Relaxed structures: amorphous SiO2/HfO2 with an oxide layer of 50% Ac and 50% Be

Each slab has the added oxide between SiO2 below and HfO2 above. Learned potentials melted, quenched and relaxed it. DFT then relaxed only its middle, for up to 12 steps.

A slab (Ac4Be4Hf24O106Si24), relaxed in r2SCAN:
162
Lattice="10.5 0 0 0 10.5 0 0 0 29" pbc="T T F"
O 3.771 7.743 5.429
O 9.585 5.311 5.532
O 9.933 0.17 5.707
O 9.465 2.635 5.655
O 1.26 6.575 5.706
O 5.697 9.625 5.71
O 1.648 9.165 5.807
O 7.476 1.032 6.07
Si 2.315 7.725 6.125
O 9.752 8.157 6.086
O 6.062 6.858 6.2
Si 5.131 8.196 6.216
Si 10.224 6.617 6.271
Si 9.016 1.282 6.423
O 4.958 1.707 6.406
Si 0.182 9.459 6.423
Si 6.038 0.501 6.532
Si 9.757 3.975 6.461
O 5.662 4.224 6.774
O 0.708 3.971 7.178
Si 4.71 3.021 7.344
O 3.136 3.356 7.372
Si 5.891 5.716 7.374
O 8.655 4.036 7.649
O 2.402 7.455 7.735
O 9.818 6.382 7.842
O 4.741 8.423 7.787
O 9.345 1.273 8.044
O 0.458 9.829 7.999
O 6.136 0.165 8.092
Si 1.774 3.389 8.243
O 4.539 5.926 8.266
O 7.151 5.95 8.363
Si 8.667 5.42 8.483
Si 3.788 7.325 8.542
O 1.317 1.88 8.674
Si 0.189 0.711 8.833
O 5.104 2.772 8.889
Si 5.825 1.288 9.299
O 1.901 4.412 9.478
O 7.215 1.776 9.992
O 9.027 5.198 10.063
O 3.563 7.65 10.064
O 10.47 0.458 10.383
O 5.009 0.573 10.53
Si 1.852 4.792 11.042
O 1.503 9.008 11.135
O 1.707 6.372 11.346
Si 2.552 7.795 11.325
Si 7.09 2.448 11.46
O 5.79 3.415 11.518
Si 9.387 4.535 11.518
O 0.481 4.111 11.649
O 6.456 9.094 11.635
O 3.208 4.248 11.722
Si 0.469 10.136 11.711
O 8.466 3.213 11.769
Si 5.693 10.441 11.886
O 9.682 9.45 12.359
O 6.716 1.19 12.497
Si 4.543 3.794 12.498
Ac 8.137 7.856 12.618
O 3.481 8.011 12.568
O 9.159 5.609 12.686
O 1.159 0.661 12.767
O 4.68 10.347 13.194
O 5.147 5.04 13.357
O 4.173 2.564 13.469
Be 3.869 8.966 13.636
Be 4.86 1.252 13.924
Hf 0.853 1.477 14.541
O 9.799 2.674 14.588
O 6.694 6.684 14.644
Ac 0.208 4.942 14.73
Si 6.025 5.158 14.701
O 0.715 7.834 14.664
O 1.959 3.273 14.801
O 7.251 4.109 14.906
O 3.483 8.529 15.028
O 7.979 8.893 15.219
O 5.329 1.556 15.334
O 10.095 0.083 15.354
Ac 7.817 1.251 15.43
Si 2.144 7.843 15.533
O 2.459 0.979 15.777
Hf 3.627 2.655 15.808
O 2.131 6.237 15.923
Si 7.451 7.481 15.87
O 5.103 4.962 16.006
Hf 10.069 8.773 16.08
O 8.945 6.828 16.16
Be 7.455 4.057 16.433
O 1.595 8.944 16.718
O 7.92 2.854 17.165
O 6.523 7.633 17.168
O 3.239 3.908 17.387
O 0.222 4.385 17.448
O 7.398 5.267 17.379
O 0.542 1.543 17.645
Hf 2.104 0.405 17.775
O 3.93 1.484 17.754
O 0.37 6.843 17.813
O 3.707 6.752 17.85
Hf 2.002 5.53 17.938
Hf 5.491 5.773 17.933
O 6.795 0.735 17.963
O 9.607 9.2 18.049
Hf 9.205 5.603 18.178
Be 5.238 0.66 18.418
O 4.809 9.658 18.733
O 5.504 4.052 18.961
Hf 7.334 2.475 19.085
Hf 0.236 2.848 19.131
Ac 7.273 9.088 19.095
Hf 3.704 2.952 19.23
O 2.014 9.394 19.213
Hf 3.724 8.145 19.311
Hf 0.377 8.184 19.275
O 8.988 4.025 19.362
O 1.916 4.115 19.467
O 8.987 1.487 19.72
O 2.083 1.566 19.654
O 1.992 6.84 19.727
O 5.494 6.981 19.67
O 9.062 6.977 19.67
O 5.43 1.611 19.764
O 3.748 2.789 21.35
O 0.243 2.79 21.356
O 7.247 2.79 21.353
O 0.248 8.04 21.366
O 3.75 8.041 21.366
O 7.251 8.043 21.367
O 3.749 5.515 21.549
O 0.247 0.263 21.553
O 3.748 0.261 21.553
O 7.247 0.262 21.56
O 0.249 5.514 21.554
O 7.248 5.517 21.555
Hf 1.998 1.379 21.836
Hf 5.497 1.377 21.838
Hf 8.997 1.38 21.842
Hf 1.999 6.632 21.847
Hf 5.498 6.632 21.846
Hf 8.999 6.633 21.848
Hf 0.247 4.043 22.94
Hf 3.748 4.042 22.935
Hf 7.246 4.041 22.938
Hf 0.247 9.297 22.949
Hf 3.747 9.296 22.95
Hf 7.248 9.294 22.953
O 5.496 2.748 23.307
O 8.994 2.75 23.313
O 1.999 2.75 23.305
O 1.998 8.002 23.32
O 5.499 8 23.322
O 9 8.002 23.323
O 1.999 5.19 23.368
O 5.495 5.189 23.367
O 8.997 5.19 23.368
O 1.997 10.446 23.371
O 5.494 10.443 23.374
O 8.998 10.445 23.375

A slab (Ac4Be4Hf24O106Si24), relaxed in r2SCAN:
162
Lattice="10.5 0 0 0 10.5 0 0 0 29" pbc="T T F"
O 0.125 0.099 5.358
O 0.422 7.996 5.416
O 2.744 9.601 5.565
O 8.546 9.056 5.662
O 8.246 1.367 5.783
Si 1.164 9.407 5.824
O 8.871 6.288 5.926
O 7.656 3.997 5.967
Si 9.131 0.048 6.065
Si 9.46 7.758 6.146
O 4.395 0.877 6.515
O 6.388 6.367 6.502
O 4.925 8.612 6.58
Si 7.702 5.45 6.701
Si 7.792 2.586 6.772
Si 3.871 9.848 6.75
O 3.899 6.18 7.223
O 3.931 3.467 7.326
Si 5.206 7.167 7.263
O 6.352 2.299 7.426
O 1.158 9.436 7.436
Si 4.771 2.083 7.558
O 9.299 10.493 7.695
O 9.624 7.905 7.781
O 8.867 2.793 7.983
Si 3.706 4.853 8.158
Si 10.282 9.322 8.242
O 7.91 5.144 8.307
O 3.472 9.816 8.338
O 5.641 7.363 8.828
O 2.251 5.004 8.857
O 4.45 1.598 9.071
Si 8.786 3.986 9.094
O 10.243 4.634 9.211
O 4.931 4.865 9.239
Si 1.182 4.298 9.792
O 10.13 9.366 9.843
O 1.463 2.728 9.932
Si 3.81 10.339 9.872
Si 5.345 6.243 10.012
O 8.284 3.549 10.525
O 2.567 0.574 10.607
Be 4.782 1.994 10.555
O 3.77 8.909 10.614
O 5.235 0.489 10.948
O 6.601 6.001 11
O 4.1 6.505 11.007
Si 2.357 2.088 11.139
Si 9.325 9.897 11.139
O 7.705 10.131 11.118
O 1.326 4.869 11.27
O 3.796 2.776 11.379
O 9.999 0.806 11.497
Si 3.438 7.807 11.723
O 1.833 7.413 11.938
Si 6.565 0.464 11.96
O 6.959 2.075 12.01
Si 8.117 3.203 12.087
O 9.612 8.857 12.326
Si 1.162 5.989 12.372
O 1.513 2.121 12.527
Si 6.771 5.852 12.615
O 10.048 6.278 12.572
Si 0.019 1.569 12.818
O 9.493 2.857 12.886
O 7.683 4.532 12.886
O 7.639 7.195 13.05
Si 9.224 7.57 13.174
O 3.918 8.182 13.183
O 6.343 0.126 13.505
O 5.505 5.756 13.563
O 1.726 5.452 13.772
O 10.494 0.683 14.135
Be 6.271 1.323 14.61
O 9.713 7.699 14.702
Ac 3.91 4.323 14.851
Ac 1.96 7.962 14.943
Ac 5.652 8.022 14.986
O 4.824 1.73 15.058
Ac 9.829 4.95 15.181
O 7.312 2.252 15.256
O 3.701 9.776 15.523
O 2.307 1.689 15.623
Si 3.712 0.863 15.829
O 7.773 6.41 15.824
O 3.716 6.451 15.791
O 7.66 9.164 15.826
Be 8.58 7.858 15.916
Hf 0.406 1.055 16.051
O 9.835 2.718 16.129
O 1.071 6.063 16.363
O 1.07 9.667 16.503
Hf 7.885 2.534 17.06
O 9.22 0.589 17.425
O 3.822 4.317 17.404
O 3.893 0.787 17.498
O 6.581 4.176 17.516
O 9.053 4.642 17.538
O 6.179 7.828 17.551
O 8.961 7.855 17.564
O 6.686 0.949 17.67
Hf 2.487 5.837 17.752
Hf 7.478 6.023 17.823
Hf 7.529 9.582 17.795
O 3.14 7.929 17.859
Hf 2.408 9.812 18.041
O 1.33 1.32 18.248
O 1.429 3.941 18.434
Be 2.213 2.627 18.634
Hf 5.026 4.239 19.085
O 0.83 6.324 19.051
Hf 4.848 7.814 19.137
Hf 10.121 0.73 19.215
Hf 5.144 0.928 19.186
Hf 10.184 4.512 19.167
Hf 10.097 7.834 19.219
O 6.025 6.048 19.284
O 0.83 9.455 19.256
O 6.058 9.572 19.296
O 9.271 2.604 19.462
O 3.46 2.555 19.571
O 6.067 2.618 19.573
O 3.559 6.024 19.589
O 8.773 6.151 19.626
O 8.776 9.623 19.601
O 3.6 9.714 19.676
O 4.716 0.854 21.276
O 9.968 0.856 21.287
O 4.716 4.361 21.281
O 9.967 4.358 21.288
O 4.715 7.854 21.278
O 9.968 7.852 21.288
O 2.189 0.854 21.474
O 7.44 0.855 21.477
O 2.186 4.358 21.468
O 7.441 4.356 21.478
O 2.186 7.852 21.474
O 7.44 7.856 21.48
Hf 3.305 2.607 21.756
Hf 8.558 2.605 21.768
Hf 3.306 6.106 21.76
Hf 8.558 6.107 21.771
Hf 3.304 9.603 21.758
Hf 8.556 9.606 21.77
Hf 0.723 0.854 22.869
Hf 5.966 0.854 22.862
Hf 0.724 4.355 22.869
Hf 5.97 4.356 22.865
Hf 0.721 7.853 22.872
Hf 5.965 7.855 22.866
O 4.673 2.606 23.23
O 9.928 2.605 23.242
O 4.672 6.114 23.239
O 9.925 6.111 23.248
O 4.673 9.607 23.231
O 9.929 9.607 23.241
O 1.87 2.608 23.285
O 7.114 2.605 23.289
O 1.87 6.1 23.292
O 7.114 6.104 23.293
O 1.871 9.602 23.291
O 7.115 9.606 23.294

A slab (Ac4Be4Hf24O106Si24), relaxed in r2SCAN:
162
Lattice="10.5 0 0 0 10.5 0 0 0 29" pbc="T T F"
O 7.008 1.477 5.383
O 7.602 4.289 5.416
O 7.91 9.407 5.468
O 3.692 1.853 5.583
O 8.846 6.849 5.641
O 3.615 4.779 5.684
O 2.352 7.379 5.759
O 5.194 10.15 5.787
O 0.074 8.82 5.991
Si 6.789 10.482 6.027
O 2.514 9.981 6.085
Si 7.038 2.917 6.153
Si 9.007 8.393 6.194
Si 3.836 0.393 6.337
Si 3.943 3.288 6.338
Si 7.943 5.652 6.288
Si 2.973 6.073 6.506
Si 1.629 8.667 6.479
O 6.534 6.389 6.6
O 5.534 3.272 6.693
O 8.116 2.613 7.319
O 1.665 5.462 7.257
O 4.109 6.675 7.512
O 2.869 3.189 7.567
O 6.96 10.434 7.648
O 8.678 5.124 7.652
O 8.649 8.45 7.792
O 3.984 0.674 7.942
O 0.127 3.354 7.871
Si 5.672 6.67 7.932
Si 1.584 4.051 8.035
O 1.655 8.47 8.105
Si 9.042 3.619 8.166
O 6.181 8.06 8.627
Si 7.398 9.168 8.568
O 5.913 5.393 8.9
Si 3.591 0.289 9.468
O 1.891 4.584 9.527
O 8.62 3.389 9.726
Si 1.492 8.832 9.665
O 2.01 10.401 9.673
O 4.492 9.549 9.984
O 7.856 9.389 10.088
O 0.049 8.56 10.313
O 3.802 1.589 10.461
Si 6.149 5.846 10.489
O 2.549 7.962 10.54
O 4.932 6.888 10.807
O 7.555 6.579 10.921
Si 1.329 4.567 10.992
Si 4.102 8.275 10.97
O 5.892 4.398 11.249
O 10.248 4.67 11.155
Si 9.14 3.474 11.266
Hf 8.863 8.149 11.279
O 1.7 3.046 11.468
Si 3.016 2.069 11.777
O 9.783 2.095 11.77
Be 0.714 1.83 11.954
O 1.974 5.64 11.984
O 1.945 0.937 12.332
O 8.098 4.012 12.414
O 4.188 8.786 12.469
Si 6.503 3.723 12.592
O 10.146 6.967 12.791
O 3.872 2.818 12.863
O 8.71 9.25 12.929
O 6.456 2.159 13.053
Si 1.076 6.331 13.151
Be 4.129 4.035 13.703
O 5.627 4.556 13.753
O 2.05 7.296 13.994
Ac 2.864 9.81 13.964
O 0.627 5.078 14.22
Si 6.323 1.295 14.449
Si 8.494 9.532 14.508
O 5.127 0.233 14.556
O 3.122 4.705 14.635
O 7.756 0.48 14.748
O 1.31 2.586 15.076
Si 1.666 4.121 15.126
Be 5.989 5.199 15.126
O 7.511 8.341 15.082
Ac 9.087 6.499 15.154
O 9.873 9.269 15.407
O 6.173 2.345 15.695
O 7.373 4.823 15.671
Hf 2.934 6.668 15.81
O 3.561 8.491 15.779
O 5.085 6.056 16.008
Be 7.179 3.4 16.207
O 0.931 7.145 16.497
Ac 5.691 9.182 16.594
O 1.656 4.722 16.66
Ac 0.264 2 17.23
Hf 0.048 8.93 17.477
O 4.252 0.657 17.65
O 7.544 2.952 17.604
O 9.187 7.184 17.678
O 9.394 0.075 17.751
O 9.758 4.178 17.786
O 3.566 6.819 17.784
O 1.557 10.221 17.841
O 4.652 3.825 18.008
Hf 0.383 5.796 18.102
Hf 5.373 5.793 18.086
O 6.718 0.158 18.238
Hf 5.768 1.977 18.249
O 6.387 7.57 18.395
O 1.974 2.267 18.88
O 0.956 7.767 18.981
Hf 3.015 0.406 19.11
O 7.036 5.276 19.17
Hf 8.366 3.737 19.328
Hf 8.285 0.426 19.407
Hf 3.155 3.764 19.414
O 1.803 5.298 19.398
Hf 8.091 7.147 19.387
Hf 2.779 7.292 19.522
O 9.576 2.031 19.785
O 7.002 2.149 19.833
O 9.003 8.992 19.828
O 3.757 9.066 19.768
O 4.306 2.006 19.891
O 9.5 5.617 19.875
O 4.292 5.653 19.901
O 3.023 0.299 21.536
O 8.272 0.281 21.535
O 3.023 3.793 21.529
O 8.273 3.782 21.53
O 3.022 7.301 21.532
O 8.272 7.285 21.533
O 0.302 0.292 21.731
O 5.552 0.29 21.728
O 0.302 3.789 21.731
O 5.552 3.79 21.725
O 0.3 7.294 21.732
O 5.552 7.293 21.727
Hf 4.436 2.04 22.014
Hf 9.688 2.039 22.017
Hf 4.44 5.541 22.011
Hf 9.69 5.539 22.016
Hf 4.435 9.042 22.018
Hf 9.686 9.041 22.02
Hf 1.772 0.294 23.122
Hf 7.021 0.285 23.119
Hf 1.777 3.792 23.117
Hf 7.025 3.784 23.115
Hf 1.774 7.295 23.119
Hf 7.023 7.285 23.118
O 0.627 2.044 23.547
O 3.07 2.048 23.491
O 5.876 2.038 23.542
O 8.317 2.033 23.488
O 0.632 5.544 23.542
O 3.073 5.545 23.483
O 5.879 5.538 23.539
O 8.322 5.529 23.488
O 0.625 9.047 23.548
O 3.068 9.046 23.493
O 5.875 9.038 23.546
O 8.317 9.03 23.494

A slab (Ac4Be4Hf24O106Si24), relaxed in r2SCAN:
162
Lattice="10.5 0 0 0 10.5 0 0 0 29" pbc="T T F"
O 0.666 5.363 5.277
O 9.705 2.914 5.359
O 2.442 7.147 5.647
O 4.953 0.424 5.718
O 10.183 0.298 5.786
O 7.594 1.298 5.797
O 0.193 8.203 5.883
O 2.316 9.972 5.884
Si 9.18 1.547 6.136
Si 10.303 4.247 6.093
O 4.221 5.457 6.125
Si 0.956 6.766 6.101
O 5.508 2.968 6.253
O 4.506 8.368 6.346
Si 0.749 9.684 6.349
Si 6.073 1.426 6.4
O 6.653 5.391 6.391
Si 3.874 9.891 6.42
O 9.153 5.271 6.551
Si 3.725 6.947 6.583
Si 5.353 4.503 6.77
O 0.578 3.699 7.414
Si 7.882 5.614 7.396
O 9.308 1.839 7.734
O 0.909 6.389 7.7
O 6.154 0.969 7.965
O 7.91 7.113 8.047
O 0.769 9.697 7.983
O 3.804 10.355 7.985
O 3.369 6.848 8.179
O 5.13 4.514 8.391
Si 10.492 2.656 8.509
O 7.689 4.542 8.617
Si 4.909 0.551 8.934
O 1.204 1.643 8.887
Si 2.011 6.292 8.885
Si 0.949 0.118 9.246
Si 6.23 4.628 9.6
O 2.325 4.824 9.564
Si 7.926 7.132 9.695
O 4.222 1.749 9.758
O 9.875 3.176 9.886
O 5.445 9.943 9.988
O 6.535 3.115 10.123
O 1.767 7.294 10.123
O 6.703 6.169 10.245
O 7.717 8.66 10.174
O 9.29 6.556 10.359
O 0.602 10.18 10.674
O 4.84 4.872 10.769
Si 3.273 4.597 10.884
Si 6.767 9.746 10.92
O 7.501 0.709 10.966
Si 6.917 2.184 11.341
Si 3.999 1.762 11.391
Si 9.694 3.195 11.508
O 3.083 3.141 11.625
Si 1.965 7.199 11.749
O 3.205 0.46 11.786
Si 9.674 6.203 11.917
Be 0.491 0.473 12.021
O 8.147 3.004 12.032
O 10.219 4.648 11.99
O 2.708 5.686 12.019
O 5.483 1.941 12.136
O 0.099 2.017 12.125
O 0.444 7.163 12.3
O 3.021 8.241 12.338
O 6.369 9.198 12.373
Ac 5.559 6.549 12.825
Be 3.279 9.759 12.78
O 8.433 6.406 12.911
O 0.444 10.486 13.431
Be 0.051 1.631 13.803
Be 6.934 9.072 13.836
O 4.966 4.552 14.122
O 3.398 10.15 14.236
Ac 2.442 4.088 14.339
O 9.079 1.819 14.423
O 6.54 7.766 14.513
O 8.186 9.704 14.496
O 1.365 2.04 14.579
O 0.938 5.87 14.625
Hf 1.695 10.415 15.058
Ac 8.791 7.191 15.22
Si 8.727 0.518 15.297
Ac 6.487 3.427 15.538
O 1.474 8.361 15.491
Si 1.487 6.79 15.867
O 10.091 0.108 16.141
O 7.508 0.967 16.314
O 7.475 5.438 16.375
O 2.836 5.985 16.411
O 2.086 0.665 16.948
O 0.205 6.587 16.935
O 5.318 4.245 17.513
O 5.085 1.217 17.691
Hf 0.205 0.088 18.093
Hf 6.789 0.296 18.087
O 1.736 3.985 18.063
O 5.328 9.23 18.117
Hf 3.538 0.027 18.238
O 1.697 9.2 18.238
O 8.832 9.653 18.168
O 8.956 4.448 18.288
Hf 3.57 5.096 18.262
Hf 6.884 5.326 18.392
Hf 0.271 5.402 18.554
O 5.026 6.326 19.009
O 7.393 7.184 19.03
O 0.027 1.812 19.11
O 2.164 6.387 19.055
O 7.616 1.653 19.186
O 2.847 1.177 19.632
O 10.27 7.027 19.688
Hf 5.456 8.128 19.734
Hf 1.845 2.859 19.808
Hf 8.808 3.056 19.774
Hf 1.639 8.097 19.834
Hf 8.79 8.439 19.765
O 3.385 4.156 20.095
O 3.585 9.031 20.077
O 7.222 4.352 20.16
O 7.005 9.487 20.212
O 0.058 9.57 20.19
O 0.142 4.177 20.283
O 1.794 3.03 21.894
O 5.297 3.028 21.89
O 8.796 3.032 21.889
O 1.803 8.281 21.876
O 5.297 8.279 21.887
O 8.796 8.281 21.88
O 1.8 0.311 22.073
O 5.301 0.307 22.086
O 8.798 0.309 22.08
O 1.802 5.556 22.078
O 5.3 5.555 22.079
O 8.8 5.559 22.077
Hf 0.049 4.444 22.374
Hf 3.55 4.44 22.373
Hf 7.05 4.442 22.368
Hf 0.049 9.696 22.359
Hf 3.549 9.693 22.365
Hf 7.05 9.693 22.37
Hf 1.799 1.775 23.474
Hf 5.3 1.779 23.475
Hf 8.8 1.78 23.473
Hf 1.802 7.033 23.462
Hf 5.301 7.026 23.47
Hf 8.801 7.031 23.465
O 3.549 3.072 23.849
O 7.047 3.073 23.844
O 0.051 8.327 23.83
O 3.544 8.325 23.84
O 7.053 8.322 23.842
O 0.052 0.632 23.89
O 3.546 0.63 23.893
O 7.052 0.63 23.901
O 0.043 3.076 23.851
O 0.052 5.887 23.892
O 3.552 5.882 23.895
O 7.051 5.88 23.893

A slab (Ac4Be4Hf24O106Si24), relaxed in r2SCAN:
162
Lattice="10.5 0 0 0 10.5 0 0 0 29" pbc="T T F"
O 9.567 7.525 5.189
O 6.724 8.22 5.168
O 1.742 6.793 5.645
O 4.538 7.1 5.689
Si 8.147 7.855 5.957
Si 5.357 8.448 6.106
Si 0.199 6.823 6.167
O 7.968 3.675 6.338
O 10.166 5.298 6.417
Si 3.17 6.574 6.417
O 4.016 9.436 6.448
O 6.979 1.038 6.63
O 5.403 3.307 6.618
O 3.407 5.007 6.669
O 8.493 9.266 6.739
O 7.877 6.436 6.802
Si 6.842 2.643 6.966
Si 8.683 5.002 7.023
O 6.141 8.973 7.463
Si 7.304 10.127 7.451
Si 4.506 4.257 7.584
O 0.11 7.643 7.569
O 1.28 2.273 7.772
O 3.148 7.397 7.822
Si 3.329 9.028 7.897
O 1.824 9.548 8.146
O 5.345 5.358 8.498
O 6.963 2.756 8.576
O 3.683 3.305 8.596
O 8.854 4.557 8.597
Si 0.592 8.653 8.733
Si 2.098 2.862 8.909
O 7.638 0.006 8.977
O 9.391 1.949 9.223
O 4.172 9.455 9.212
O 10.077 9.801 9.216
Si 8.397 3.211 9.348
Si 9.051 0.437 9.689
O 1.505 4.165 9.791
O 1.054 7.64 9.864
Si 5.207 5.722 10.143
O 2.591 1.82 10.203
O 5.298 7.332 10.167
Ac 5.25 1.282 10.477
O 3.742 5.225 10.649
Si 4.512 8.642 10.628
O 8.146 3.253 10.944
Si 2.259 4.775 11.081
O 8.554 0.617 11.23
O 6.231 5.21 11.273
Si 1.64 7.606 11.343
O 3.137 8.206 11.398
O 5.347 9.722 11.414
Si 2.344 1.991 11.802
O 1.584 6.057 11.814
Si 8.164 2.01 12.043
O 1.058 1.14 12.236
O 2.238 3.581 12.208
O 0.602 8.495 12.177
O 3.751 1.523 12.445
O 6.647 1.982 12.594
Be 6.26 5.357 12.819
O 9.359 2.213 13.109
Si 0.095 1.206 13.558
Be 7.896 7.657 13.644
Si 0.067 8.674 13.671
O 7.252 9.014 13.697
O 5.142 4.797 13.775
O 7.212 6.25 13.829
O 10.066 10.184 13.844
O 9.427 7.56 14.027
Ac 4.774 2.564 14.328
O 1.361 8.326 14.617
O 0.959 1.741 14.787
O 4.814 9.011 14.828
Si 6.364 9.419 14.948
O 1.38 5.686 15.211
Ac 4.92 6.691 15.3
O 6.548 0.518 15.437
O 9.033 1.626 15.643
Ac 9.078 5.595 15.607
Be 1.556 4.26 15.844
Si 1.461 7.203 15.756
Be 0.027 1.934 16.021
Si 7.565 1.605 16.145
O 6.729 3.047 16.158
O 2.98 3.655 16.153
O 6.851 8.378 16.179
O 0.134 3.672 16.321
O 2.805 7.492 16.612
O 0.14 7.34 16.694
O 0.345 1.389 17.568
O 7.577 1.468 17.795
O 8.4 7.018 17.88
O 5.03 7.337 17.948
O 5.121 4.743 17.964
O 5.079 9.851 18.043
Hf 3.324 3.649 18.1
O 1.538 4.872 18.085
O 1.442 9.413 18.114
O 8.483 9.663 18.105
O 8.553 4.251 18.15
Hf 6.778 8.484 18.206
Hf 10.078 8.513 18.239
Hf 3.391 8.695 18.185
O 4.742 2.2 18.352
Hf 0.062 3.309 18.366
Hf 6.622 3.268 18.36
O 2.024 2.477 19.099
Hf 1.209 0.64 19.342
Hf 8.484 5.831 19.533
Hf 5.13 0.657 19.59
Hf 8.416 0.686 19.561
Hf 5.045 6.054 19.556
O 10.323 7.128 19.634
O 3.11 7.31 19.61
Hf 1.523 6.005 19.693
O 9.969 1.934 19.811
O 6.79 7.131 19.8
O 3.218 10.231 19.853
O 6.757 1.96 19.974
O 6.703 4.643 19.992
O 3.331 4.745 20
O 6.72 9.848 20.008
O 10.158 9.857 20.001
O 10.303 4.649 20.053
O 1.465 0.54 21.697
O 4.977 0.541 21.694
O 8.47 0.547 21.694
O 1.474 5.789 21.689
O 4.969 5.792 21.691
O 8.469 5.795 21.688
O 1.471 3.26 21.885
O 4.97 3.262 21.881
O 8.47 3.267 21.889
O 1.468 8.512 21.886
O 4.969 8.514 21.89
O 8.469 8.517 21.885
Hf 3.22 4.378 22.172
Hf 6.719 4.381 22.171
Hf 10.221 4.379 22.172
Hf 3.219 9.626 22.177
Hf 6.719 9.633 22.178
Hf 10.219 9.632 22.178
Hf 1.469 1.793 23.279
Hf 4.971 1.795 23.276
Hf 8.47 1.794 23.28
Hf 1.468 7.04 23.275
Hf 4.968 7.041 23.277
Hf 8.468 7.045 23.273
O 3.222 0.498 23.646
O 3.22 5.746 23.647
O 6.718 5.749 23.646
O 10.222 5.748 23.643
O 6.724 0.5 23.654
O 10.217 0.499 23.654
O 3.22 2.94 23.702
O 6.717 2.943 23.7
O 10.221 2.942 23.703
O 3.216 8.188 23.705
O 6.72 8.19 23.703
O 10.217 8.19 23.702

A slab (Ac4Be4Hf24O106Si24), relaxed in r2SCAN:
162
Lattice="10.5 0 0 0 10.5 0 0 0 29" pbc="T T F"
O 8.241 4.316 5.289
O 5.349 4.508 5.421
O 0.232 5.026 5.408
O 10.277 2.437 5.811
O 2.716 5.594 5.822
O 0.695 7.567 5.879
Si 9.689 3.949 5.995
Si 6.854 4.629 6.104
O 0.072 10.287 6.057
Si 1.188 6.043 6.226
O 2.595 9.152 6.238
O 8.18 1.117 6.251
Si 3.985 4.705 6.347
O 5.634 1.477 6.471
Si 0.996 9.025 6.545
Si 9.772 1.103 6.609
O 3.477 3.138 6.586
O 6.851 6.189 6.614
O 5.046 8.304 7.05
Si 7.044 1.832 7.166
Si 4.295 1.884 7.283
O 6.988 3.467 7.255
Si 3.743 9.258 7.387
O 3.729 0.395 7.6
O 9.613 4.097 7.622
O 4.532 5.652 7.598
Si 5.669 6.847 7.553
O 0.929 5.877 7.837
O 0.747 9.041 8.156
O 9.845 1.242 8.26
O 7.288 1.22 8.662
O 4.702 2.615 8.667
Si 10.188 5.199 8.66
O 3.22 8.6 8.78
O 8.946 6.193 8.945
O 6.398 7.083 8.978
Si 1.727 8.821 9.428
Si 8.713 1.271 9.454
Si 7.701 6.507 9.932
O 10.467 4.506 10.069
Si 4.561 2.386 10.258
O 8.846 2.631 10.304
O 1.228 7.629 10.373
O 1.846 10.155 10.402
O 4.237 0.783 10.477
O 8.812 0.176 10.617
O 7.785 5.039 10.736
O 3.341 3.274 10.849
Si 9.107 4.109 10.947
O 7.8 7.682 10.972
O 5.909 2.622 11.129
Si 3.113 0.053 11.386
Ac 6.742 9.618 11.578
Si 0.804 7.402 11.942
O 3.918 9.248 11.965
Ac 0.164 1.456 12.223
O 0.139 6.027 12.23
O 9.643 3.726 12.418
Si 3.282 3.91 12.386
O 3.946 5.349 12.448
O 10.314 8.628 12.385
O 2.495 0.844 12.616
Si 5.887 2.45 12.785
O 1.741 3.687 12.897
O 2.14 7.567 12.858
Be 0.25 4.747 13.041
Be 5.115 6.066 13.109
O 5.799 0.883 13.175
O 4.346 2.939 13.232
Si 3.461 8.338 13.272
O 7.022 3.245 13.523
O 6.55 5.86 13.523
O 4.791 7.534 13.636
O 7.883 8.928 13.6
Si 9.478 8.782 13.776
Be 7.175 4.625 14.142
O 10.048 10.296 14.159
Be 1.302 3.494 14.598
O 0.323 4.784 14.64
O 3.118 9.185 14.637
O 0.593 2.008 14.701
O 9.701 7.636 14.899
Ac 3.908 1.147 15.016
Ac 6.798 7.44 15.333
Si 10.144 0.895 15.412
O 2.684 3.514 15.36
O 8.646 1.388 15.695
O 7.56 4.975 15.664
O 2.35 6.203 15.813
O 4.808 5.096 15.906
O 5.984 9.982 15.883
Si 3.218 4.831 16.144
Hf 0.183 6.152 16.078
O 5.78 2.332 16.274
Hf 2.924 8.302 16.461
O 0.279 0.123 16.663
Hf 7.045 0.816 16.705
Hf 6.291 4.179 16.948
O 1.087 7.909 17.068
O 10.404 4.725 17.395
O 4.431 7.437 17.371
O 3.196 10.061 17.37
O 9.15 7.25 17.583
O 3.026 4.502 17.7
O 8.339 9.995 17.771
Hf 10.261 9.156 17.954
O 7.938 3.286 18.068
O 6.583 5.901 18.416
O 5.388 3.473 18.797
O 6.444 0.936 18.866
Hf 9.997 3.519 18.857
O 1.32 2.938 19.138
Hf 8.229 6.771 19.238
Hf 4.924 6.974 19.193
O 1.039 9.823 19.256
Hf 3.24 3.522 19.363
Hf 2.893 10.3 19.36
O 6.588 8.211 19.482
Hf 7.534 9.926 19.586
Hf 6.981 2.709 19.666
O 3.753 1.58 19.895
O 8.933 1.785 19.925
O 9.222 5.109 19.914
O 9.157 8.623 19.871
O 3.942 8.668 19.896
O 4.015 5.336 20.001
O 2.636 3.4 21.576
O 7.885 3.393 21.577
O 2.635 6.895 21.576
O 7.884 6.897 21.576
O 2.634 10.393 21.575
O 7.884 10.396 21.577
O 5.164 3.395 21.774
O 10.415 3.394 21.773
O 5.163 6.896 21.772
O 10.413 6.891 21.773
O 5.164 10.396 21.773
O 10.411 10.393 21.773
Hf 4.052 1.644 22.057
Hf 9.3 1.645 22.059
Hf 4.05 5.146 22.059
Hf 9.3 5.142 22.06
Hf 4.05 8.646 22.058
Hf 9.299 8.642 22.059
Hf 1.388 3.394 23.163
Hf 6.637 3.394 23.163
Hf 1.387 6.892 23.163
Hf 6.636 6.895 23.162
Hf 1.386 10.393 23.16
Hf 6.638 10.395 23.164
O 2.684 1.646 23.528
O 7.934 1.648 23.534
O 2.683 5.148 23.535
O 7.931 5.146 23.531
O 2.684 8.644 23.533
O 7.935 8.645 23.535
O 0.242 1.645 23.586
O 5.492 1.644 23.588
O 0.241 5.143 23.589
O 5.49 5.146 23.587
O 0.243 8.643 23.583
O 5.493 8.647 23.586
